Relaxed crystal structures

Mn5Ge2 (Ibam), relaxed in r2SCAN:
{"group": "Ibam", "cell": {"a": 12.099, "b": 6.263, "c": 5.379}, "sites": [["Ge", "8j", 0.1185, 0.2757, 0], ["Mn", "8j", 0.0962, 0.6833, 0], ["Mn", "8f", 0.2313, 0, 0.25], ["Mn", "4a", 0, 0, 0.25]]}

MnGe (P63/mmc), relaxed in r2SCAN:
{"group": "P6_3/mmc", "cell": {"a": 3.589, "c": 5.841}, "sites": [["Mn", "2a", 0, 0, 0], ["Ge", "2c", "1/3", "2/3", 0.25]]}

Mn3Ge (I4mm), relaxed in r2SCAN:
{"group": "I4mm", "cell": {"a": 3.837, "c": 7.486}, "sites": [["Mn", "2a", 0, 0, 0], ["Mn", "4b", 0, 0.5, 0.2396], ["Ge", "2a", 0, 0, 0.4824]]}

Mn8Ge (I4/mmm), relaxed in r2SCAN:
{"group": "I4/mmm", "cell": {"a": 8.134, "c": 3.893}, "sites": [["Ge", "2a", 0, 0, 0], ["Mn", "8h", 0.3343, 0.3343, 0], ["Mn", "8i", 0.3343, 0, 0]]}

Mn6Ge (P-1), relaxed in r2SCAN:
{"group": "P-1", "cell": {"a": 4.696, "b": 4.714, "c": 4.763, "alpha": 100.22, "beta": 96.05, "gamma": 101.24}, "sites": [["Mn", "2i", 0.1589, 0.2755, 0.5668], ["Mn", "2i", 0.2704, 0.5613, 0.1495], ["Mn", "2i", 0.4273, 0.866, 0.7232], ["Ge", "1a", 0, 0, 0]]}

Mn9Ge (P4/m), relaxed in r2SCAN:
{"group": "P4/m", "cell": {"a": 6.025, "c": 3.94}, "sites": [["Ge", "1a", 0, 0, 0], ["Mn", "4j", 0.2041, 0.3908, 0], ["Mn", "1d", 0.5, 0.5, 0.5], ["Mn", "4k", 0.3006, 0.1015, 0.5]]}

Mn8Ge (Cmcm), relaxed in r2SCAN:
{"group": "Cmcm", "cell": {"a": 8.616, "b": 13.896, "c": 4.421}, "sites": [["Ge", "4c", 0, 0.1048, 0.25], ["Mn", "4c", 0, 0.4353, 0.25], ["Mn", "4c", 0, 0.7681, 0.25], ["Mn", "8g", 0.333, 0.1026, 0.25], ["Mn", "8g", 0.3285, 0.4325, 0.25], ["Mn", "8g", 0.3337, 0.7687, 0.25]]}

Mn6Ge (C2/m), relaxed in r2SCAN:
{"group": "C2/m", "cell": {"a": 8.547, "b": 3.744, "c": 6.277, "beta": 99.64}, "sites": [["Ge", "2a", 0, 0, 0], ["Mn", "4i", 0.7131, 0, 0.142], ["Mn", "4i", 0.4264, 0, 0.2891], ["Mn", "4i", 0.1413, 0, 0.4269]]}

Mn6Ge (C2/m), relaxed in r2SCAN:
{"group": "C2/m", "cell": {"a": 8.232, "b": 4.011, "c": 6.141, "beta": 101.07}, "sites": [["Mn", "4i", 0.1475, 0, 0.4245], ["Mn", "4i", 0.2796, 0, 0.862], ["Mn", "4i", 0.4444, 0, 0.2925], ["Ge", "2a", 0, 0, 0]]}

Mn6Ge (P21/m), relaxed in r2SCAN:
{"group": "P2_1/m", "cell": {"a": 7.576, "b": 4.421, "c": 7.042, "beta": 120.1}, "sites": [["Ge", "2e", 0.2437, 0.25, 0.2121], ["Mn", "2e", 0.6676, 0.25, 0.3483], ["Mn", "2e", 0.0996, 0.25, 0.4997], ["Mn", "2e", 0.5213, 0.25, 0.6419], ["Mn", "2e", 0.9541, 0.25, 0.7806], ["Mn", "2e", 0.3824, 0.25, 0.9244], ["Mn", "2e", 0.8107, 0.25, 0.0654]]}
